Relaxed structures from a DFT study of ZnMe2 adsorbed on bare β-Ga2O3(010)

They can include metastable forms and reference structures, such as a clean host or a free molecule. Learned potentials proposed many of the starting structures, and made any amorphous part.

A slab (2 C, 48 Ga, 6 H, 72 O and 1 Zn atoms), relaxed in r2SCAN+rVV10 with the first 40 atoms held:
129
Lattice="11.595 0 0 -2.9132 11.8541 0 0 0 29" pbc="T T F"
O 1.456 0.069 5.014
O 7.253 0.069 5.014
O 1.499 3.641 5.036
O 7.296 3.641 5.036
O 4.134 3.983 5
O 9.931 3.983 5
O -1.263 7.878 5.001
O 4.535 7.878 5.001
O 1.372 8.219 5.035
O 7.17 8.219 5.035
O 1.415 11.791 5.014
O 7.213 11.791 5.014
Ga 1.415 1.8 5.404
Ga 7.213 1.8 5.404
Ga -0.049 4.481 5.366
Ga 5.748 4.481 5.366
Ga 2.92 7.38 5.366
Ga 8.718 7.38 5.366
Ga 1.456 10.06 5.404
Ga 7.253 10.06 5.404
Ga 4.34 0.983 6.488
Ga 10.137 0.983 6.488
Ga 3.006 4.064 6.47
Ga 8.803 4.064 6.47
Ga -0.135 7.796 6.471
Ga 5.663 7.796 6.471
Ga -1.469 10.877 6.488
Ga 4.329 10.877 6.488
O 0.099 5.854 6.574
O 5.896 5.854 6.574
O 2.772 6.006 6.574
O 8.57 6.006 6.574
O 0.068 2.008 6.723
O 5.866 2.008 6.723
O 2.818 2.07 6.684
O 8.616 2.07 6.684
O 0.053 9.79 6.684
O 5.85 9.79 6.684
O 2.803 9.852 6.723
O 8.6 9.852 6.723
O -1.328 7.782 8.049
O 1.49 0.008 8.082
O 4.293 0.025 8.118
O 1.555 3.885 8.118
O 7.358 3.869 8.133
O 4.182 4.069 8.051
O 9.995 4.077 8.052
O 4.486 7.794 8.054
O 1.313 7.992 8.136
O 7.113 7.976 8.118
O 4.381 11.838 8.11
O 7.177 11.852 8.085
Ga 1.323 1.911 8.242
Ga 0.013 4.939 8.2
Ga 5.804 4.908 8.185
Ga 8.655 6.922 8.199
Ga 2.865 6.952 8.187
Ga 7.347 9.949 8.241
Ga 7.118 1.887 8.252
Ga 1.552 9.975 8.262
Ga 2.989 4.027 9.533
Ga 8.815 4 9.533
Ga 5.68 7.833 9.534
Ga -0.149 7.864 9.527
Ga 10.111 0.995 9.6
O 0.096 9.796 9.646
Ga -1.435 10.86 9.593
Ga 4.295 1.011 9.669
O 5.925 1.849 9.748
O 0.128 1.862 9.73
O 2.748 2.059 9.668
O 8.573 2.058 9.654
O 2.82 5.939 9.691
O 5.856 5.925 9.687
O 8.655 5.907 9.714
O 0.026 5.958 9.715
O 5.923 9.798 9.674
O 8.546 9.994 9.726
Ga 4.377 10.848 9.652
O 2.749 10.013 9.761
O 4.24 3.961 11.038
O 1.478 3.895 11.071
O 10.034 3.909 11.088
O 4.444 7.896 11.057
O -1.351 7.954 11.09
O 7.208 7.962 11.072
O 10.041 0.066 11.232
O 7.247 3.823 11.153
O 1.459 8.054 11.187
O -1.366 11.787 11.223
O 4.49 11.818 11.243
O 4.19 0.04 11.258
Ga 1.287 1.897 11.321
Ga 7.011 1.865 11.343
Ga -0.037 4.957 11.307
Ga 5.762 4.96 11.285
Ga 2.921 6.888 11.297
Ga 8.726 6.9 11.307
Ga 7.404 9.954 11.319
Ga 1.691 10.01 11.387
Ga 2.898 4.139 12.344
Ga 5.799 7.693 12.348
Ga 10.121 1.497 12.381
Ga 8.667 4.13 12.386
Ga 0.019 7.732 12.387
Ga -1.441 10.366 12.379
Ga 4.1 1.171 12.739
O 2.73 2.336 12.696
O 5.962 9.494 12.722
Ga 4.586 10.63 12.674
O 5.845 1.764 12.815
O 0.132 1.991 12.779
O 8.561 2.295 12.797
O 2.88 5.859 12.784
O 8.684 5.857 12.784
O 0.003 6.004 12.781
O 5.815 5.973 12.781
O 0.114 9.566 12.804
O 8.547 9.873 12.783
O 2.834 10.184 12.871
Zn 5.953 0.125 13.939
H 5.989 11.62 14.254
H 0.375 11.245 14.483
C 3.904 0.278 14.626
C 4.959 11.588 14.626
H 7.773 0.708 15.124
H 3.334 1.088 15.081
H 4.934 10.789 15.367
H 1.681 11.827 15.442

A slab (2 C, 48 Ga, 6 H, 72 O and 1 Zn atoms), relaxed in r2SCAN+rVV10 with the first 40 atoms held:
129
Lattice="11.595 0 0 -2.9132 11.8541 0 0 0 29" pbc="T T F"
O 1.456 0.069 5.014
O 7.253 0.069 5.014
O 1.499 3.641 5.036
O 7.296 3.641 5.036
O 4.134 3.983 5
O 9.931 3.983 5
O -1.263 7.878 5.001
O 4.535 7.878 5.001
O 1.372 8.219 5.035
O 7.17 8.219 5.035
O 1.415 11.791 5.014
O 7.213 11.791 5.014
Ga 1.415 1.8 5.404
Ga 7.213 1.8 5.404
Ga -0.049 4.481 5.366
Ga 5.748 4.481 5.366
Ga 2.92 7.38 5.366
Ga 8.718 7.38 5.366
Ga 1.456 10.06 5.404
Ga 7.253 10.06 5.404
Ga 4.34 0.983 6.488
Ga 10.137 0.983 6.488
Ga 3.006 4.064 6.47
Ga 8.803 4.064 6.47
Ga -0.135 7.796 6.471
Ga 5.663 7.796 6.471
Ga -1.469 10.877 6.488
Ga 4.329 10.877 6.488
O 0.099 5.854 6.574
O 5.896 5.854 6.574
O 2.772 6.006 6.574
O 8.57 6.006 6.574
O 0.068 2.008 6.723
O 5.866 2.008 6.723
O 2.818 2.07 6.684
O 8.616 2.07 6.684
O 0.053 9.79 6.684
O 5.85 9.79 6.684
O 2.803 9.852 6.723
O 8.6 9.852 6.723
O 1.485 0.011 8.077
O 4.295 0.007 8.092
O 7.286 -0.001 8.092
O 1.565 3.893 8.117
O 4.188 4.089 8.061
O 9.962 4.078 8.085
O -1.295 7.782 8.085
O 4.48 7.771 8.061
O 7.103 7.967 8.117
O 7.183 11.849 8.077
Ga 1.336 1.921 8.238
O 7.353 3.884 8.153
Ga -0.006 4.913 8.179
Ga 5.811 4.932 8.204
Ga 2.857 6.928 8.203
Ga 8.674 6.947 8.178
O 1.315 7.976 8.153
Ga 7.332 9.939 8.238
Ga 7.128 1.914 8.254
Ga 1.54 9.946 8.253
Ga 4.336 1.03 9.596
Ga 10.12 1.039 9.559
O 2.781 2.073 9.649
Ga 3.018 4.036 9.552
Ga 8.784 4.025 9.617
Ga -0.117 7.835 9.616
Ga 5.649 7.824 9.552
O 5.887 9.787 9.649
Ga -1.453 10.821 9.559
Ga 4.331 10.83 9.596
O 0.123 1.927 9.714
O 8.568 2.061 9.655
O 0.038 5.918 9.694
O 2.824 5.941 9.736
O 5.843 5.918 9.736
O 8.629 5.941 9.694
O 0.099 9.799 9.655
O 8.544 9.932 9.713
O 5.957 1.878 9.757
O 2.71 9.981 9.756
O 10.047 0.021 11.124
O 1.533 3.846 11.1
O 4.28 3.927 11.086
O 10.023 3.936 11.143
O -1.357 7.924 11.142
O 4.387 7.933 11.086
O 7.133 8.014 11.099
O -1.379 11.838 11.125
O 4.235 0.111 11.212
O 7.362 3.868 11.237
Ga -0.005 4.887 11.226
Ga 8.672 6.974 11.225
O 1.305 7.992 11.236
O 4.432 11.749 11.213
Ga 1.314 1.886 11.296
Ga 5.825 4.932 11.343
Ga 2.843 6.928 11.343
Ga 7.352 9.974 11.296
Ga 7.135 1.84 11.361
Ga 1.532 10.02 11.359
Ga 10.182 1.318 12.393
Ga 4.37 1.472 12.425
Ga 2.931 4.137 12.392
Ga 5.736 7.723 12.392
Ga 4.296 10.388 12.425
Ga -1.516 10.541 12.393
Ga 8.779 4.034 12.601
Ga -0.112 7.826 12.599
O 8.606 2.081 12.657
O 0.054 5.916 12.71
O 8.61 5.946 12.708
O 0.06 9.777 12.658
O 0.183 1.873 12.782
O 5.979 1.954 12.823
O 2.82 2.305 12.775
O 2.867 5.859 12.81
O 5.797 6.001 12.81
O 5.847 9.555 12.775
O 2.687 9.906 12.823
O 8.483 9.986 12.781
Zn 10.128 5.937 13.89
H 10.369 3.218 14.565
C 9.564 3.953 14.586
C -0.904 7.911 14.588
H -1.704 8.65 14.559
H 8.66 3.498 14.997
H 0.004 8.365 14.993
H 9.835 4.653 15.41
H -1.178 7.221 15.42

A slab (2 C, 48 Ga, 6 H, 72 O and 1 Zn atoms), relaxed in r2SCAN+rVV10 with the first 40 atoms held:
129
Lattice="11.595 0 0 -2.9132 11.8541 0 0 0 29" pbc="T T F"
O 1.456 0.069 5.014
O 7.253 0.069 5.014
O 1.499 3.641 5.036
O 7.296 3.641 5.036
O 4.134 3.983 5
O 9.931 3.983 5
O -1.263 7.878 5.001
O 4.535 7.878 5.001
O 1.372 8.219 5.035
O 7.17 8.219 5.035
O 1.415 11.791 5.014
O 7.213 11.791 5.014
Ga 1.415 1.8 5.404
Ga 7.213 1.8 5.404
Ga -0.049 4.481 5.366
Ga 5.748 4.481 5.366
Ga 2.92 7.38 5.366
Ga 8.718 7.38 5.366
Ga 1.456 10.06 5.404
Ga 7.253 10.06 5.404
Ga 4.34 0.983 6.488
Ga 10.137 0.983 6.488
Ga 3.006 4.064 6.47
Ga 8.803 4.064 6.47
Ga -0.135 7.796 6.471
Ga 5.663 7.796 6.471
Ga -1.469 10.877 6.488
Ga 4.329 10.877 6.488
O 0.099 5.854 6.574
O 5.896 5.854 6.574
O 2.772 6.006 6.574
O 8.57 6.006 6.574
O 0.068 2.008 6.723
O 5.866 2.008 6.723
O 2.818 2.07 6.684
O 8.616 2.07 6.684
O 0.053 9.79 6.684
O 5.85 9.79 6.684
O 2.803 9.852 6.723
O 8.6 9.852 6.723
O 4.187 4.079 8.04
O 1.488 0.002 8.085
O 4.288 0.012 8.113
O 10.072 0.025 8.098
O 1.565 3.876 8.117
O 7.371 3.878 8.129
O 9.992 4.06 8.078
O -1.306 7.765 8.072
O 4.511 7.791 8.052
O 1.315 7.973 8.118
O 7.148 7.996 8.14
O 4.372 11.845 8.109
Ga 7.132 1.893 8.183
Ga 0.02 4.923 8.2
Ga 5.805 4.91 8.186
Ga 8.673 6.911 8.212
Ga 2.884 6.957 8.183
Ga 1.544 9.961 8.25
Ga 1.317 1.907 8.252
Ga 7.352 9.972 8.258
Ga 3.016 4.037 9.537
Ga 5.708 7.854 9.536
Ga 10.131 1.008 9.627
O 5.843 1.93 9.601
Ga 8.809 4.007 9.56
Ga -0.101 7.827 9.552
O 0.111 9.787 9.638
Ga -1.421 10.847 9.599
Ga 4.359 10.837 9.646
Ga 4.273 0.96 9.686
O 2.765 2.044 9.669
O 8.532 2.062 9.677
O 0.006 5.893 9.741
O 2.83 5.941 9.678
O 5.941 5.945 9.668
O 8.695 5.903 9.749
O 5.921 9.837 9.674
O 2.757 9.967 9.722
O 0.153 1.866 9.756
O 8.508 10.1 9.772
O 4.34 4.012 10.986
O 4.46 7.864 11.02
Ga 6.921 1.918 11.076
O 1.59 3.881 11.075
O -1.346 7.971 11.081
O 1.409 7.978 11.108
O 7.208 8.041 11.088
O 7.337 0.022 11.225
O 7.34 3.844 11.185
O 10.088 3.767 11.209
O -1.262 11.765 11.219
O 4.358 0.03 11.289
O 10.01 0.245 11.324
Ga 1.487 1.862 11.333
Ga 0.046 4.889 11.331
Ga 5.826 5.033 11.288
Ga 2.928 6.877 11.3
Ga 8.712 6.972 11.307
Ga 1.695 9.955 11.363
Ga 7.376 10.079 11.382
Ga 10.305 1.794 12.326
Ga 3.041 4.092 12.35
Ga 5.78 7.79 12.346
Ga 0.012 7.702 12.382
Ga -1.405 10.383 12.418
Ga 8.711 4.217 12.473
O 2.998 2.281 12.617
O 6.021 1.951 12.732
O 5.901 9.622 12.674
Ga 4.408 10.669 12.676
O 0.36 2.022 12.794
O 2.935 5.822 12.77
O 8.723 5.944 12.793
O 0.014 5.97 12.777
O 5.885 6.057 12.774
O 0.132 9.53 12.79
O 2.879 9.812 12.758
O 8.558 9.947 12.803
Ga 4.349 1.039 12.902
O 8.847 2.506 13.239
Zn 7.44 1.27 13.755
C 4.163 0.145 14.624
H 1.652 10.989 14.593
H 5.985 11.191 14.799
C 4.935 11.476 14.782
H 3.106 0.104 14.897
H 4.306 10.596 14.949
H 4.666 0.73 15.399
H 7.639 0.224 15.683

A slab (2 C, 48 Ga, 6 H, 72 O and 1 Zn atoms), relaxed in r2SCAN+rVV10 with the first 40 atoms held:
129
Lattice="11.595 0 0 -2.9132 11.8541 0 0 0 29" pbc="T T F"
O 1.456 0.069 5.014
O 7.253 0.069 5.014
O 1.499 3.641 5.036
O 7.296 3.641 5.036
O 4.134 3.983 5
O 9.931 3.983 5
O -1.263 7.878 5.001
O 4.535 7.878 5.001
O 1.372 8.219 5.035
O 7.17 8.219 5.035
O 1.415 11.791 5.014
O 7.213 11.791 5.014
Ga 1.415 1.8 5.404
Ga 7.213 1.8 5.404
Ga -0.049 4.481 5.366
Ga 5.748 4.481 5.366
Ga 2.92 7.38 5.366
Ga 8.718 7.38 5.366
Ga 1.456 10.06 5.404
Ga 7.253 10.06 5.404
Ga 4.34 0.983 6.488
Ga 10.137 0.983 6.488
Ga 3.006 4.064 6.47
Ga 8.803 4.064 6.47
Ga -0.135 7.796 6.471
Ga 5.663 7.796 6.471
Ga -1.469 10.877 6.488
Ga 4.329 10.877 6.488
O 0.099 5.854 6.574
O 5.896 5.854 6.574
O 2.772 6.006 6.574
O 8.57 6.006 6.574
O 0.068 2.008 6.723
O 5.866 2.008 6.723
O 2.818 2.07 6.684
O 8.616 2.07 6.684
O 0.053 9.79 6.684
O 5.85 9.79 6.684
O 2.803 9.852 6.723
O 8.6 9.852 6.723
O 4.191 4.078 8.047
O -1.337 7.804 8.026
O 1.496 0.009 8.085
O 10.089 0.034 8.117
O 1.554 3.877 8.144
O 7.37 3.872 8.11
O 9.987 4.074 8.052
O 4.459 7.777 8.05
O 7.08 7.985 8.093
O 4.355 11.818 8.141
O 1.376 11.852 8.088
Ga 7.141 1.876 8.238
Ga 0.007 4.918 8.198
Ga 5.818 4.909 8.184
Ga 2.861 6.905 8.21
Ga 8.628 6.961 8.172
O 1.314 7.989 8.161
Ga 1.572 9.957 8.207
Ga 7.303 9.978 8.246
Ga 1.321 1.911 8.268
Ga 3.034 3.978 9.544
Ga 8.792 4.051 9.533
Ga -0.185 7.832 9.495
Ga 5.654 7.834 9.536
Ga 4.333 1.031 9.584
O 2.803 2.068 9.614
O 0.065 9.824 9.648
O 5.878 9.791 9.636
Ga -1.515 10.891 9.605
Ga 10.097 0.997 9.688
O 5.939 1.893 9.729
O 8.557 2.063 9.685
O 2.809 5.878 9.723
O 5.804 5.913 9.691
O 0.079 5.96 9.697
O 8.645 5.966 9.68
O 8.518 9.972 9.725
Ga 4.355 10.856 9.739
O 0.132 1.841 9.766
O 2.696 10.034 9.761
O 10.055 4.018 11.015
O 4.399 7.892 11.035
O -1.338 7.952 11.047
O 7.159 7.97 11.044
O 4.247 3.865 11.128
O 7.298 3.907 11.075
Ga 1.353 10.046 11.108
O 10.025 0.01 11.244
O 1.417 3.795 11.212
O 1.469 8.089 11.221
O -1.326 11.831 11.22
O 4.285 0.102 11.251
Ga 7.17 1.898 11.267
Ga -0.021 4.999 11.311
Ga 5.766 4.959 11.303
Ga 2.909 6.875 11.308
Ga 8.694 6.954 11.279
Ga 7.334 9.952 11.341
O 4.408 11.814 11.315
Ga 1.055 1.861 11.469
Ga 8.741 4.218 12.342
Ga 4.364 1.561 12.397
Ga 2.855 4.107 12.42
Ga 5.746 7.744 12.354
Ga -0.01 7.777 12.371
Ga -1.484 10.496 12.453
O 5.903 9.538 12.645
O 8.615 2.44 12.738
O 0.132 9.675 12.687
Ga 9.937 1.035 12.839
O 6.029 1.926 12.805
O 2.793 2.284 12.848
O 2.849 5.841 12.785
O 8.689 5.936 12.764
O 5.774 6.012 12.766
O 0.017 6.055 12.782
O 8.566 9.808 12.763
O -0.019 1.728 12.925
Ga 4.687 10.894 12.998
H 2.719 9.304 13.488
O 8.682 0.224 13.926
C 3.092 10.24 13.914
H 2.263 10.948 13.959
Zn 7.527 1.791 14.404
H 3.381 10.015 14.943
H 6.527 3.692 15.722
C 6.833 2.674 15.972
H 5.957 2.143 16.35
H 7.57 2.721 16.774

A slab (48 Ga and 72 O atoms), relaxed in r2SCAN+rVV10 with the first 40 atoms held:
120
Lattice="11.595 0 0 -2.9132 11.8541 0 0 0 25" pbc="T T F"
O 1.456 0.069 5.014
O 7.253 0.069 5.014
O 1.499 3.641 5.036
O 7.296 3.641 5.036
O 4.134 3.983 5
O 9.931 3.983 5
O -1.263 7.878 5.001
O 4.535 7.878 5.001
O 1.372 8.219 5.035
O 7.17 8.219 5.035
O 1.415 11.791 5.014
O 7.213 11.791 5.014
Ga 1.415 1.8 5.404
Ga 7.213 1.8 5.404
Ga -0.049 4.481 5.366
Ga 5.748 4.481 5.366
Ga 2.92 7.38 5.366
Ga 8.718 7.38 5.366
Ga 1.456 10.06 5.404
Ga 7.253 10.06 5.404
Ga 4.34 0.983 6.488
Ga 10.137 0.983 6.488
Ga 3.006 4.064 6.47
Ga 8.803 4.064 6.47
Ga -0.135 7.796 6.471
Ga 5.663 7.796 6.471
Ga -1.469 10.877 6.488
Ga 4.329 10.877 6.488
O 0.099 5.854 6.574
O 5.896 5.854 6.574
O 2.772 6.006 6.574
O 8.57 6.006 6.574
O 0.068 2.008 6.723
O 5.866 2.008 6.723
O 2.818 2.07 6.684
O 8.616 2.07 6.684
O 0.053 9.79 6.684
O 5.85 9.79 6.684
O 2.803 9.852 6.723
O 8.6 9.852 6.723
O 9.988 4.068 8.045
O -1.342 7.813 8.021
O 4.461 7.794 8.041
O 1.505 0.007 8.084
O 4.289 0.002 8.091
O 10.096 0.041 8.142
O 1.542 3.865 8.145
O 7.371 3.867 8.109
O 4.18 4.071 8.051
O 1.307 7.998 8.147
O 7.086 7.996 8.095
O 4.359 11.81 8.144
Ga 0.001 4.918 8.195
Ga 5.812 4.897 8.183
Ga 2.86 6.927 8.198
Ga 8.627 6.96 8.173
Ga 1.568 9.962 8.197
Ga 7.301 9.989 8.241
Ga 1.303 1.905 8.268
Ga 7.153 1.873 8.251
Ga 3.005 3.998 9.547
Ga 8.801 4.039 9.536
Ga -0.188 7.829 9.486
Ga 5.661 7.834 9.521
Ga 4.344 1.041 9.585
O 2.786 2.051 9.643
O 0.072 9.82 9.65
O 5.891 9.794 9.645
Ga -1.488 10.909 9.614
O 5.957 1.876 9.739
O 8.566 2.041 9.686
O 2.821 5.909 9.702
O 5.828 5.924 9.675
O 0.094 5.97 9.684
O 8.674 5.964 9.674
O 2.708 10.02 9.741
O 8.544 9.983 9.714
Ga 4.356 10.841 9.733
Ga 10.088 0.962 9.76
O 0.14 1.784 9.789
O 7.332 3.933 11.041
O 10.084 4.033 10.993
O 4.431 7.895 11.03
O 7.21 7.947 11.047
O 1.49 3.852 11.124
O 4.252 3.919 11.075
O -1.303 7.943 11.061
Ga 1.376 10.031 11.089
O 4.279 0.076 11.241
O 1.508 8.089 11.216
Ga 7.17 1.949 11.337
Ga 0.008 4.993 11.295
Ga 5.791 4.952 11.285
Ga 2.941 6.872 11.297
Ga 8.742 6.909 11.291
Ga 7.482 9.869 11.333
O -1.334 11.808 11.252
Ga 1.192 1.893 11.414
O 4.336 11.796 11.354
O 7.06 11.818 11.364
Ga 8.766 4.176 12.343
Ga 5.773 7.716 12.337
Ga 4.381 1.541 12.38
Ga 2.899 4.126 12.394
Ga 0.044 7.758 12.372
Ga -1.402 10.462 12.476
O 8.657 2.388 12.621
O 5.951 9.495 12.657
O 0.217 9.658 12.714
Ga 5.446 11.219 12.698
O 5.973 2.08 12.758
O 2.8 2.289 12.762
O 2.885 5.855 12.786
O 8.73 5.896 12.775
O 0.062 6.037 12.774
O 5.807 5.995 12.757
O 8.665 9.724 12.767
O 0.116 1.97 12.873
Ga 10.11 1.282 13.009
O 9.177 0.149 14.055
